Relaxed structures: Fd-3m TiW(100) [bcc (100)] on 6H SiC(10-10)

5 cells of TiW(100) on 2 of SiC(10-10), with [001] along [1-210]; the film is strained by −3.0% and −4.8% in the plane and +4.5% along its normal. The learned potential PET-MAD placed the film on the substrate, for up to three pairs of terminations. DFT then relaxed up to 6 Å on each side of the interface, with the rest of the substrate held and the rest of the film rigid, and the same atoms of each slab alone.

The interface (84 C, 84 Si, 40 Ti and 40 W atoms), relaxed in r2SCAN+rVV10:
248
Lattice="-6.1485 0 0 -3.0743 -15.0858 0 0 0 44.8" pbc="T T F"
Si -7.685 -10.041 7.047
Si -4.61 -10.041 7.047
C -4.612 -3.165 7.07
C -1.537 -3.165 7.07
C -7.689 -8.257 7.187
C -4.615 -8.257 7.187
Si -4.616 -4.886 7.316
Si -1.542 -4.886 7.316
Si -6.152 -7.607 7.869
Si -3.078 -7.607 7.869
C -6.153 -5.708 7.903
C -3.079 -5.708 7.903
C -6.148 -13.239 8.082
C -3.074 -13.239 8.082
Si -6.15 -14.954 8.208
Si -3.076 -14.954 8.208
Si -7.685 -12.57 8.782
Si -4.611 -12.57 8.782
Si -4.612 -2.55 8.779
Si -1.538 -2.55 8.779
C -4.612 -0.673 8.809
C -1.538 -0.673 8.809
C -7.684 -10.707 8.85
C -4.61 -10.707 8.85
Si -6.147 -10.055 9.715
Si -3.073 -10.055 9.715
C -6.15 -8.174 9.727
C -3.076 -8.174 9.727
Si -6.15 -5.021 9.742
Si -3.076 -5.021 9.742
C -6.149 -3.142 9.72
C -3.075 -3.142 9.72
Si -7.686 -15.053 10.64
Si -4.612 -15.053 10.64
C -7.686 -13.183 10.629
C -4.612 -13.183 10.629
Si -7.688 -7.559 10.597
Si -4.613 -7.559 10.597
C -4.612 -5.658 10.6
C -1.538 -5.658 10.6
Si -6.149 -12.563 11.492
Si -3.075 -12.563 11.492
C -6.148 -10.677 11.499
C -3.074 -10.677 11.499
Si -6.149 -2.519 11.49
Si -3.075 -2.519 11.49
C -6.149 -0.635 11.489
C -3.075 -0.635 11.489
Si -7.686 -10.055 12.382
Si -4.611 -10.055 12.382
C -7.686 -8.17 12.382
C -4.611 -8.17 12.382
Si -4.611 -5.024 12.382
Si -1.537 -5.024 12.382
C -4.611 -3.138 12.382
C -1.537 -3.138 12.382
Si -6.148 -15.082 13.27
Si -3.074 -15.082 13.27
C -6.149 -13.191 13.27
C -3.074 -13.191 13.27
Si -6.148 -7.539 13.27
Si -3.074 -7.539 13.27
C -6.148 -5.648 13.27
C -3.074 -5.648 13.27
Si -7.686 -12.566 14.157
Si -4.611 -12.566 14.157
C -7.686 -10.681 14.157
C -4.611 -10.681 14.157
Si -4.611 -2.512 14.157
Si -1.537 -2.512 14.157
C -4.611 -0.627 14.157
C -1.537 -0.627 14.157
Si -6.148 -10.055 15.045
Si -3.074 -10.055 15.045
C -6.148 -8.17 15.045
C -3.074 -8.17 15.045
Si -6.148 -5.024 15.045
Si -3.074 -5.024 15.045
C -6.148 -3.138 15.045
C -3.074 -3.138 15.045
Si -7.686 -15.082 15.932
Si -4.611 -15.082 15.932
C -7.686 -13.191 15.932
C -4.611 -13.191 15.932
Si -4.611 -7.539 15.932
Si -1.537 -7.539 15.932
C -4.611 -5.648 15.932
C -1.537 -5.648 15.932
Si -6.149 -12.566 16.82
Si -3.074 -12.566 16.82
C -6.148 -10.681 16.82
C -3.074 -10.681 16.82
Si -6.148 -2.512 16.82
Si -3.074 -2.512 16.82
C -6.148 -0.627 16.82
C -3.074 -0.627 16.82
Si -7.686 -10.055 17.707
Si -4.611 -10.055 17.707
C -7.686 -8.17 17.707
C -4.611 -8.17 17.707
Si -4.611 -5.024 17.707
Si -1.537 -5.024 17.707
C -4.611 -3.138 17.707
C -1.537 -3.138 17.707
Si -6.148 -15.082 18.595
Si -3.074 -15.082 18.595
C -6.149 -13.191 18.595
C -3.074 -13.191 18.595
Si -6.148 -7.539 18.595
Si -3.074 -7.539 18.595
C -6.148 -5.648 18.595
C -3.074 -5.648 18.595
Si -7.686 -12.566 19.482
Si -4.611 -12.566 19.482
C -7.686 -10.681 19.482
C -4.611 -10.681 19.482
Si -4.611 -2.512 19.482
Si -1.537 -2.512 19.482
C -4.611 -0.627 19.482
C -1.537 -0.627 19.482
Si -6.148 -10.044 20.326
Si -3.074 -10.043 20.327
C -6.147 -8.17 20.33
C -3.073 -8.17 20.325
Si -6.148 -5.019 20.393
Si -3.074 -5.016 20.396
C -6.147 -3.126 20.384
C -3.074 -3.122 20.391
Si -4.606 -7.516 21.179
Si -1.539 -7.518 21.179
C -7.686 -13.212 21.271
C -4.613 -13.213 21.269
C -4.612 -5.651 21.287
C -1.536 -5.652 21.285
Si -4.612 -0.02 21.3
Si -1.535 -0.021 21.299
Si -6.149 -12.544 22.119
Si -3.076 -12.541 22.105
C -6.149 -10.683 22.07
C -3.074 -10.683 22.075
Si -6.144 -2.582 22.195
Si -3.07 -2.582 22.209
C -6.147 -0.663 22.245
C -3.072 -0.655 22.253
Si -7.684 -10.011 22.911
Si -4.612 -10.01 22.908
C -7.689 -8.178 22.889
C -4.593 -8.176 22.889
C -4.609 -3.243 23.047
C -1.529 -3.247 23.035
Si -4.622 -5.156 23.161
Si -1.529 -5.157 23.156
Si -6.136 -7.687 23.782
C -6.152 -13.093 23.935
C -3.084 -13.096 23.904
Si -3.067 -7.672 23.852
Si -6.145 -15.011 24.01
Si -3.082 -14.988 23.993
C -6.153 -5.776 24.106
C -3.075 -5.785 24.07
Si -7.698 -12.286 24.709
Si -4.614 -12.265 24.707
C -7.671 -10.493 24.661
C -4.652 -10.484 24.653
Si -4.631 -2.975 24.903
Si -1.49 -2.964 24.889
C -4.646 -0.073 25.258
C -1.505 -0.065 25.276
Ti -3.093 -9.983 25.859
W -6.171 -9.99 26.013
Ti -3.035 -4.69 25.979
Ti -6.14 -13.621 26.184
W -3.082 -13.554 26.218
Ti -6.277 -7.223 26.181
W -6.129 -4.556 26.196
W -3.066 -1.467 26.175
Ti -6.143 -1.42 26.218
W -3.092 -7.298 26.379
W -4.624 -11.891 27.718
Ti -7.7 -11.843 27.654
Ti -4.618 -15.021 27.806
Ti -4.574 -2.967 27.813
W -7.695 -14.995 27.858
Ti -4.648 -8.865 27.899
W -7.726 -8.842 27.915
W -1.522 -2.955 27.856
W -4.625 -5.887 27.963
Ti -1.513 -5.858 27.984
W -6.166 -13.421 29.375
Ti -3.087 -13.411 29.398
Ti -6.182 -10.457 29.431
W -3.1 -10.44 29.462
Ti -6.117 -4.348 29.544
W -6.144 -1.377 29.458
Ti -3.065 -1.365 29.461
W -6.157 -7.407 29.575
Ti -3.08 -7.418 29.555
W -3.067 -4.367 29.557
Ti -7.688 -14.917 31.1
W -4.616 -14.928 31.12
Ti -4.633 -11.954 31.108
W -7.7 -11.933 31.132
Ti -1.534 -2.837 31.149
Ti -7.699 -8.95 31.162
W -4.625 -8.937 31.161
Ti -4.607 -5.898 31.193
W -1.538 -5.891 31.194
W -4.602 -2.857 31.169
Ti -6.156 -13.438 32.824
W -3.081 -13.438 32.824
W -6.155 -10.421 32.824
Ti -3.082 -10.421 32.824
Ti -6.156 -7.404 32.824
W -3.081 -7.404 32.824
W -6.155 -4.386 32.824
Ti -3.082 -4.386 32.824
Ti -6.156 -1.369 32.824
W -3.081 -1.369 32.824
W -7.693 -14.948 34.459
Ti -4.62 -14.948 34.486
Ti -7.694 -11.931 34.486
W -4.619 -11.93 34.459
W -7.693 -8.913 34.459
Ti -4.62 -8.914 34.486
W -4.619 -5.896 34.459
Ti -1.545 -5.896 34.486
Ti -4.62 -2.879 34.486
W -1.544 -2.879 34.459
W -6.154 -13.44 36.114
Ti -3.082 -13.441 36.123
Ti -6.157 -10.424 36.123
W -3.08 -10.423 36.114
W -6.154 -7.405 36.114
Ti -3.082 -7.406 36.123
Ti -6.157 -4.389 36.123
W -3.08 -4.388 36.114
W -6.154 -1.371 36.114
Ti -3.082 -1.372 36.123
W -4.615 -14.951 37.571
W -7.69 -11.934 37.571
W -4.615 -8.917 37.571
W -1.541 -5.9 37.571
W -4.615 -2.882 37.571
Ti -7.694 -14.94 37.837
Ti -4.62 -11.923 37.837
Ti -7.694 -8.906 37.837
Ti -4.62 -5.889 37.837
Ti -1.546 -2.872 37.837

The strained slab of Fd-3m TiW(100) [bcc (100)] alone (40 Ti and 40 W atoms), relaxed in r2SCAN+rVV10:
80
Lattice="-6.1485 0 0 -3.0743 -15.0858 0 0 0 25.6" pbc="T T F"
Ti -6.134 -13.449 6.931
Ti -3.061 -10.431 6.932
Ti -6.135 -7.413 6.931
Ti -3.06 -4.397 6.931
Ti -6.135 -1.38 6.931
W -3.055 -13.452 7.185
W -6.13 -10.434 7.186
W -3.056 -7.416 7.185
W -6.129 -4.4 7.185
W -3.056 -1.384 7.185
W -7.669 -14.96 8.638
Ti -4.595 -14.959 8.617
Ti -7.669 -11.942 8.617
W -4.595 -11.943 8.638
W -7.669 -8.925 8.638
Ti -4.595 -8.925 8.617
W -4.595 -5.908 8.638
Ti -1.521 -5.907 8.617
Ti -4.595 -2.89 8.617
W -1.52 -2.891 8.638
W -6.132 -13.451 10.286
Ti -3.057 -13.451 10.263
Ti -6.132 -10.434 10.263
W -3.058 -10.434 10.286
W -6.132 -7.417 10.287
Ti -3.058 -7.417 10.263
Ti -6.132 -4.4 10.263
W -3.057 -4.4 10.287
W -6.132 -1.383 10.287
Ti -3.057 -1.383 10.263
Ti -7.669 -14.96 11.96
W -4.595 -14.96 11.965
W -7.669 -11.942 11.965
Ti -4.595 -11.943 11.96
Ti -7.669 -8.926 11.96
W -4.595 -8.925 11.965
Ti -4.595 -5.909 11.96
W -1.521 -5.908 11.966
W -4.595 -2.891 11.966
Ti -1.52 -2.891 11.96
Ti -6.133 -13.451 13.624
W -3.057 -13.451 13.624
W -6.132 -10.434 13.624
Ti -3.058 -10.434 13.624
Ti -6.133 -7.417 13.624
W -3.057 -7.417 13.624
W -6.132 -4.4 13.624
Ti -3.058 -4.4 13.624
Ti -6.133 -1.383 13.624
W -3.057 -1.383 13.624
W -7.67 -14.961 15.259
Ti -4.596 -14.961 15.285
Ti -7.671 -11.944 15.285
W -4.596 -11.944 15.259
W -7.67 -8.927 15.259
Ti -4.596 -8.927 15.285
W -4.596 -5.91 15.259
Ti -1.522 -5.91 15.285
Ti -4.596 -2.893 15.285
W -1.521 -2.892 15.259
W -6.131 -13.453 16.914
Ti -3.059 -13.454 16.923
Ti -6.133 -10.437 16.923
W -3.056 -10.436 16.914
W -6.131 -7.419 16.914
Ti -3.059 -7.42 16.923
Ti -6.133 -4.403 16.923
W -3.056 -4.402 16.914
W -6.131 -1.385 16.914
Ti -3.059 -1.385 16.923
W -4.592 -14.965 18.371
W -7.666 -11.947 18.371
W -4.592 -8.93 18.371
W -1.518 -5.913 18.371
W -4.592 -2.896 18.371
Ti -7.671 -14.954 18.636
Ti -4.597 -11.937 18.636
Ti -7.671 -8.919 18.636
Ti -4.597 -5.902 18.636
Ti -1.522 -2.885 18.636

The interface (84 C, 84 Si, 40 Ti and 40 W atoms), relaxed in r2SCAN+rVV10:
248
Lattice="-6.1485 0 0 -3.0743 -15.0858 0 0 0 44.8" pbc="T T F"
C -7.684 -13.273 6.798
C -4.61 -13.273 6.798
Si -7.686 -14.983 6.869
Si -4.612 -14.983 6.869
Si -6.148 -12.534 7.441
Si -3.074 -12.534 7.441
Si -6.15 -2.596 7.549
Si -3.076 -2.596 7.549
C -6.148 -0.744 7.452
C -3.074 -0.744 7.452
C -6.151 -10.738 7.674
C -3.076 -10.738 7.674
Si -7.688 -9.983 8.287
Si -4.613 -9.983 8.287
C -4.612 -3.194 8.42
C -1.538 -3.194 8.42
C -7.689 -8.182 8.542
C -4.614 -8.182 8.542
Si -4.614 -5.052 8.561
Si -1.54 -5.052 8.561
Si -6.148 -15.056 9.334
Si -3.073 -15.056 9.334
C -6.147 -13.207 9.322
C -3.073 -13.207 9.322
Si -6.151 -7.586 9.259
Si -3.077 -7.586 9.259
C -6.151 -5.668 9.333
C -3.077 -5.668 9.333
Si -7.684 -12.552 10.178
Si -4.61 -12.552 10.178
C -7.685 -10.683 10.203
C -4.611 -10.683 10.203
Si -4.612 -2.52 10.219
Si -1.538 -2.52 10.219
C -4.611 -0.653 10.175
C -1.536 -0.653 10.175
Si -6.149 -10.056 11.062
Si -3.074 -10.056 11.062
C -6.149 -8.164 11.107
C -3.075 -8.164 11.107
Si -6.15 -5.039 11.126
Si -3.076 -5.039 11.126
C -6.149 -3.154 11.081
C -3.075 -3.154 11.081
Si -7.685 -15.067 11.978
Si -4.611 -15.067 11.978
C -7.685 -13.194 11.974
C -4.611 -13.194 11.974
Si -7.687 -7.566 11.967
Si -4.612 -7.566 11.967
C -4.613 -5.655 11.976
C -1.539 -5.655 11.976
Si -6.149 -12.566 12.86
Si -3.074 -12.566 12.86
C -6.148 -10.681 12.86
C -3.074 -10.681 12.86
Si -6.148 -2.512 12.86
Si -3.074 -2.512 12.86
C -6.148 -0.627 12.86
C -3.074 -0.627 12.86
Si -7.686 -10.055 13.747
Si -4.611 -10.055 13.747
C -7.686 -8.17 13.747
C -4.611 -8.17 13.747
Si -4.611 -5.024 13.747
Si -1.537 -5.024 13.747
C -4.611 -3.138 13.747
C -1.537 -3.138 13.747
Si -6.148 -15.082 14.635
Si -3.074 -15.082 14.635
C -6.149 -13.191 14.635
C -3.074 -13.191 14.635
Si -6.148 -7.539 14.635
Si -3.074 -7.539 14.635
C -6.148 -5.648 14.635
C -3.074 -5.648 14.635
Si -7.686 -12.566 15.522
Si -4.611 -12.566 15.522
C -7.686 -10.681 15.522
C -4.611 -10.681 15.522
Si -4.611 -2.512 15.522
Si -1.537 -2.512 15.522
C -4.611 -0.627 15.522
C -1.537 -0.627 15.522
Si -6.148 -10.055 16.41
Si -3.074 -10.055 16.41
C -6.148 -8.17 16.41
C -3.074 -8.17 16.41
Si -6.148 -5.024 16.41
Si -3.074 -5.024 16.41
C -6.148 -3.138 16.41
C -3.074 -3.138 16.41
Si -7.686 -15.082 17.297
Si -4.611 -15.082 17.297
C -7.686 -13.191 17.297
C -4.611 -13.191 17.297
Si -4.611 -7.539 17.297
Si -1.537 -7.539 17.297
C -4.611 -5.648 17.297
C -1.537 -5.648 17.297
Si -6.149 -12.566 18.184
Si -3.074 -12.566 18.184
C -6.148 -10.681 18.184
C -3.074 -10.681 18.184
Si -6.148 -2.512 18.184
Si -3.074 -2.512 18.184
C -6.148 -0.627 18.184
C -3.074 -0.627 18.184
Si -7.686 -10.055 19.072
Si -4.611 -10.055 19.072
C -7.686 -8.17 19.072
C -4.611 -8.17 19.072
Si -4.611 -5.024 19.072
Si -1.537 -5.024 19.072
C -4.611 -3.138 19.072
C -1.537 -3.138 19.072
C -3.079 -5.658 19.945
C -6.152 -5.646 19.944
C -6.132 -13.196 19.953
C -3.057 -13.192 19.962
Si -6.151 -7.534 19.953
Si -3.08 -7.55 19.961
Si -6.136 0 19.981
Si -3.062 -0.003 19.986
Si -4.597 -12.587 20.849
C -7.684 -10.695 20.831
C -4.6 -10.695 20.839
Si -7.66 -12.585 20.851
Si -4.611 -2.498 20.868
Si -1.536 -2.499 20.862
C -4.605 -0.621 20.879
C -1.519 -0.621 20.885
Si -6.146 -10.073 21.683
Si -3.061 -10.097 21.727
C -6.167 -8.188 21.729
Si -6.164 -5.003 21.704
Si -3.097 -5.005 21.699
C -3.092 -8.203 21.752
C -6.155 -3.115 21.763
C -3.072 -3.122 21.758
C -7.621 -13.208 22.619
C -4.583 -13.207 22.613
Si -4.641 -7.567 22.616
Si -1.559 -7.543 22.598
C -4.635 -5.679 22.555
C -1.564 -5.659 22.55
Si -4.576 -0.001 22.701
Si -1.505 0.001 22.711
C -6.14 -10.71 23.423
Si -3.031 -12.709 23.507
C -3.027 -10.774 23.518
Si -6.092 -12.602 23.581
Si -6.168 -2.419 23.571
Si -3.078 -2.438 23.575
C -3.045 -0.579 23.585
C -6.108 -0.536 23.67
Si -4.61 -10.2 24.332
Si -7.629 -10.074 24.319
Si -4.664 -4.957 24.264
Si -1.585 -4.929 24.252
C -4.669 -8.269 24.418
C -7.744 -8.207 24.361
C -4.624 -3.127 24.352
C -1.546 -3.093 24.447
C -6.223 -5.649 25.118
C -3.145 -5.646 25.121
Si -3.158 -7.488 25.233
Si -6.221 -7.492 25.252
Ti -6.126 -14.757 25.559
W -8.708 -14.757 25.808
Ti -2.727 -11.76 25.873
W -5.349 -11.871 26.317
Ti -4.949 -2.46 26.257
Ti -4.739 -9.087 26.624
W -7.832 -8.98 26.645
W -1.843 -2.701 26.571
Ti -1.729 -5.598 26.71
W -4.833 -5.626 26.854
Ti -7.023 -13.354 27.802
W -3.857 -13.381 27.84
Ti -0.495 -1.053 27.916
W -3.514 -1.089 28.003
Ti -3.366 -10.571 28.222
W -6.526 -10.444 28.244
Ti -6.388 -7.334 28.202
W -3.326 -7.33 28.249
W -6.461 -4.094 28.283
Ti -3.403 -4.085 28.293
W -5.18 -14.793 29.739
Ti -8.269 -14.739 29.708
Ti -5.104 -11.965 29.728
W -4.928 -8.84 29.83
Ti -1.852 -8.84 29.809
Ti -4.94 -5.751 29.843
W -5.008 -2.616 29.821
Ti -1.916 -2.636 29.799
W -8.132 -11.911 29.873
W -1.875 -5.763 29.86
Ti -3.57 -13.365 31.488
W -6.613 -13.325 31.494
Ti -6.52 -10.32 31.475
W -3.467 -10.341 31.468
W -6.513 -7.292 31.488
Ti -3.434 -7.294 31.475
Ti -6.52 -4.223 31.461
W -3.449 -4.236 31.503
Ti -3.502 -1.205 31.459
W -0.416 -1.213 31.487
W -8.083 -14.826 33.148
Ti -5.01 -14.826 33.148
Ti -8.084 -11.809 33.148
W -5.009 -11.809 33.148
Ti -5.01 -8.792 33.148
W -1.934 -8.792 33.148
W -5.009 -5.775 33.148
Ti -1.936 -5.775 33.148
Ti -5.01 -2.757 33.148
W -1.935 -2.757 33.148
Ti -6.548 -13.319 34.809
W -3.473 -13.319 34.783
W -6.547 -10.301 34.783
Ti -3.474 -10.302 34.809
Ti -6.548 -7.285 34.809
W -3.473 -7.284 34.783
W -6.547 -4.267 34.783
Ti -3.474 -4.268 34.809
Ti -0.399 -1.25 34.809
W -3.473 -1.25 34.783
Ti -8.085 -14.829 36.447
W -5.008 -14.828 36.438
W -8.082 -11.811 36.438
Ti -5.01 -11.812 36.447
W -5.008 -8.794 36.438
Ti -1.936 -8.795 36.447
Ti -5.01 -5.777 36.447
W -1.933 -5.777 36.438
W -5.008 -2.759 36.438
Ti -1.936 -2.76 36.447
W -6.543 -13.322 37.895
W -3.469 -10.305 37.895
W -6.543 -7.288 37.895
W -3.469 -4.271 37.895
W -0.395 -1.254 37.895
Ti -3.474 -13.311 38.16
Ti -6.548 -10.294 38.16
Ti -3.474 -7.277 38.16
Ti -6.548 -4.26 38.16
Ti -3.474 -1.243 38.16

The interface (84 C, 84 Si, 40 Ti and 40 W atoms), relaxed in r2SCAN+rVV10:
248
Lattice="-6.1485 0 0 -3.0743 -15.0858 0 0 0 44.8" pbc="T T F"
Si -6.157 -2.299 6.634
Si -3.083 -2.299 6.634
C -4.618 -3.287 7.209
C -1.543 -3.287 7.209
Si -4.619 -5.105 7.455
Si -1.544 -5.105 7.455
C -6.155 -5.978 7.928
C -3.081 -5.978 7.928
C -7.687 -9.13 7.956
C -4.613 -9.13 7.956
Si -6.147 -15.07 8.162
Si -3.073 -15.07 8.162
C -6.15 -13.272 8.161
C -3.076 -13.272 8.161
Si -6.151 -8.078 8.184
Si -3.077 -8.078 8.184
Si -7.688 -12.504 8.766
Si -4.613 -12.504 8.766
C -7.687 -10.386 8.877
C -4.613 -10.386 8.877
Si -4.612 -2.561 9.048
Si -1.537 -2.561 9.048
C -4.61 -0.69 8.989
C -1.536 -0.69 8.989
Si -6.149 -5.09 9.924
Si -3.075 -5.09 9.924
C -6.148 -3.205 9.889
C -3.074 -3.205 9.889
Si -6.15 -10.034 9.963
Si -3.075 -10.034 9.963
C -6.148 -8.171 10.041
C -3.074 -8.171 10.041
C -7.685 -13.123 10.717
C -4.611 -13.123 10.717
Si -7.685 -15.025 10.761
Si -4.61 -15.025 10.761
Si -7.686 -7.56 10.838
Si -4.612 -7.56 10.838
C -4.612 -5.673 10.777
C -1.537 -5.673 10.777
Si -6.149 -12.573 11.643
Si -3.074 -12.573 11.643
C -6.149 -10.698 11.697
C -3.074 -10.698 11.697
Si -6.149 -2.501 11.689
Si -3.075 -2.501 11.689
C -6.148 -0.611 11.652
C -3.073 -0.611 11.652
Si -7.686 -10.055 12.572
Si -4.611 -10.055 12.572
C -7.686 -8.17 12.572
C -4.611 -8.17 12.572
Si -4.611 -5.024 12.572
Si -1.537 -5.024 12.572
C -4.611 -3.138 12.572
C -1.537 -3.138 12.572
Si -6.148 -15.082 13.459
Si -3.074 -15.082 13.459
C -6.149 -13.191 13.459
C -3.074 -13.191 13.459
Si -6.148 -7.539 13.459
Si -3.074 -7.539 13.459
C -6.148 -5.648 13.459
C -3.074 -5.648 13.459
Si -7.686 -12.566 14.347
Si -4.611 -12.566 14.347
C -7.686 -10.681 14.347
C -4.611 -10.681 14.347
Si -4.611 -2.512 14.347
Si -1.537 -2.512 14.347
C -4.611 -0.627 14.347
C -1.537 -0.627 14.347
Si -6.148 -10.055 15.234
Si -3.074 -10.055 15.234
C -6.148 -8.17 15.234
C -3.074 -8.17 15.234
Si -6.148 -5.024 15.234
Si -3.074 -5.024 15.234
C -6.148 -3.138 15.234
C -3.074 -3.138 15.234
Si -7.686 -15.082 16.122
Si -4.611 -15.082 16.122
C -7.686 -13.191 16.122
C -4.611 -13.191 16.122
Si -4.611 -7.539 16.122
Si -1.537 -7.539 16.122
C -4.611 -5.648 16.122
C -1.537 -5.648 16.122
Si -6.149 -12.566 17.009
Si -3.074 -12.566 17.009
C -6.148 -10.681 17.009
C -3.074 -10.681 17.009
Si -6.148 -2.512 17.009
Si -3.074 -2.512 17.009
C -6.148 -0.627 17.009
C -3.074 -0.627 17.009
Si -7.686 -10.055 17.897
Si -4.611 -10.055 17.897
C -7.686 -8.17 17.897
C -4.611 -8.17 17.897
Si -4.611 -5.024 17.897
Si -1.537 -5.024 17.897
C -4.611 -3.138 17.897
C -1.537 -3.138 17.897
Si -6.148 -15.082 18.784
Si -3.074 -15.082 18.784
C -6.149 -13.191 18.784
C -3.074 -13.191 18.784
Si -6.148 -7.539 18.784
Si -3.074 -7.539 18.784
C -6.148 -5.648 18.784
C -3.074 -5.648 18.784
Si -7.686 -12.566 19.671
Si -4.611 -12.566 19.671
C -7.686 -10.681 19.671
C -4.611 -10.681 19.671
Si -4.611 -2.512 19.671
Si -1.537 -2.512 19.671
C -4.611 -0.627 19.671
C -1.537 -0.627 19.671
Si -6.149 -10.039 20.538
Si -3.07 -10.041 20.537
C -6.151 -8.157 20.577
C -3.065 -8.161 20.575
Si -6.157 -5.014 20.591
Si -3.079 -5.011 20.587
C -6.151 -3.136 20.583
C -3.078 -3.135 20.589
C -7.677 -13.215 21.392
C -4.602 -13.21 21.403
Si -4.608 -0.027 21.44
Si -1.535 -0.027 21.449
Si -4.605 -7.536 21.471
Si -1.535 -7.514 21.494
C -4.616 -5.652 21.495
C -1.552 -5.635 21.504
Si -6.145 -12.577 22.236
Si -3.055 -12.582 22.239
C -6.145 -10.689 22.292
C -3.055 -10.694 22.29
C -6.141 -0.66 22.32
C -3.077 -0.655 22.322
Si -6.147 -2.541 22.428
Si -3.093 -2.535 22.44
Si -4.595 -10.1 23.161
Si -7.675 -10.046 23.16
C -4.59 -8.219 23.24
C -7.674 -8.175 23.3
Si -4.628 -4.952 23.267
Si -1.563 -4.983 23.314
C -4.628 -3.13 23.333
C -1.544 -3.128 23.334
C -6.158 -13.231 23.941
C -3.031 -13.245 23.951
Si -6.119 -0.054 24.083
Si -3.091 -0.035 24.08
Si -6.083 -7.544 24.206
Si -3.098 -7.544 24.24
C -6.183 -5.666 24.179
C -3.127 -5.647 24.251
Si -4.597 -12.82 24.813
Si -7.662 -12.622 24.814
C -4.586 -10.866 24.886
C -7.673 -10.67 24.92
C -1.539 -0.499 24.997
C -4.584 -0.525 25.059
Ti -1.446 -2.511 25.406
Si -6.064 -10.072 25.739
Si -3.125 -10.041 25.759
Ti -4.928 -5.425 25.849
W -1.974 -5.444 26.139
W -4.833 -2.272 26.154
W -4.68 -8.175 26.643
Ti -7.656 -8.135 26.6
Ti -7.916 -14.414 26.721
W -4.589 -14.611 26.87
Ti -4.586 -11.707 27.008
W -7.652 -11.511 27.063
W -3.246 -3.869 27.737
Ti -6.392 -3.843 27.795
Ti -3.063 -1.132 28.138
W -6.207 -6.714 28.217
Ti -3.194 -6.684 28.159
W -6.163 -1.052 28.269
Ti -6.133 -9.804 28.369
W -3.079 -9.834 28.41
W -6.159 -13.07 28.519
Ti -3.064 -13.064 28.594
W -4.727 -5.269 29.825
Ti -1.665 -5.23 29.774
Ti -4.636 -2.521 29.775
W -7.731 -8.295 29.912
Ti -4.626 -8.295 29.916
W -1.576 -2.474 29.902
W -7.671 -14.572 30.02
Ti -4.62 -14.608 29.983
Ti -7.679 -11.389 30.044
W -4.621 -11.407 30.047
Ti -6.193 -6.829 31.541
Ti -6.167 -12.963 31.649
W -6.164 -9.866 31.624
Ti -3.088 -9.85 31.6
W -3.111 -6.843 31.562
W -6.204 -3.886 31.603
Ti -3.135 -3.904 31.608
Ti -6.149 -0.948 31.596
W -3.102 -0.935 31.6
W -3.094 -12.958 31.662
Ti -7.715 -14.444 33.274
W -4.64 -14.444 33.274
W -7.714 -11.427 33.274
Ti -4.641 -11.427 33.274
Ti -7.715 -8.41 33.274
W -4.64 -8.409 33.274
Ti -4.641 -5.392 33.274
W -1.565 -5.392 33.274
W -4.64 -2.375 33.274
Ti -1.566 -2.375 33.274
W -6.178 -12.936 34.909
Ti -3.104 -12.937 34.935
Ti -6.179 -9.919 34.935
W -3.104 -9.919 34.909
W -6.178 -6.902 34.909
Ti -3.104 -6.902 34.935
Ti -6.179 -3.885 34.935
W -3.104 -3.885 34.909
W -6.178 -0.868 34.909
Ti -3.104 -0.868 34.935
W -7.713 -14.446 36.564
Ti -4.641 -14.447 36.573
Ti -7.715 -11.43 36.573
W -4.639 -11.429 36.564
W -7.713 -8.412 36.564
Ti -4.641 -8.412 36.573
W -4.639 -5.394 36.564
Ti -1.567 -5.395 36.573
Ti -4.641 -2.378 36.573
W -1.564 -2.377 36.564
W -3.1 -12.94 38.021
W -6.174 -9.923 38.021
W -3.1 -6.906 38.021
W -6.174 -3.888 38.021
W -3.1 -0.871 38.021
Ti -6.179 -12.929 38.286
Ti -3.105 -9.912 38.286
Ti -6.179 -6.895 38.286
Ti -3.105 -3.878 38.286
Ti -6.179 -0.86 38.286
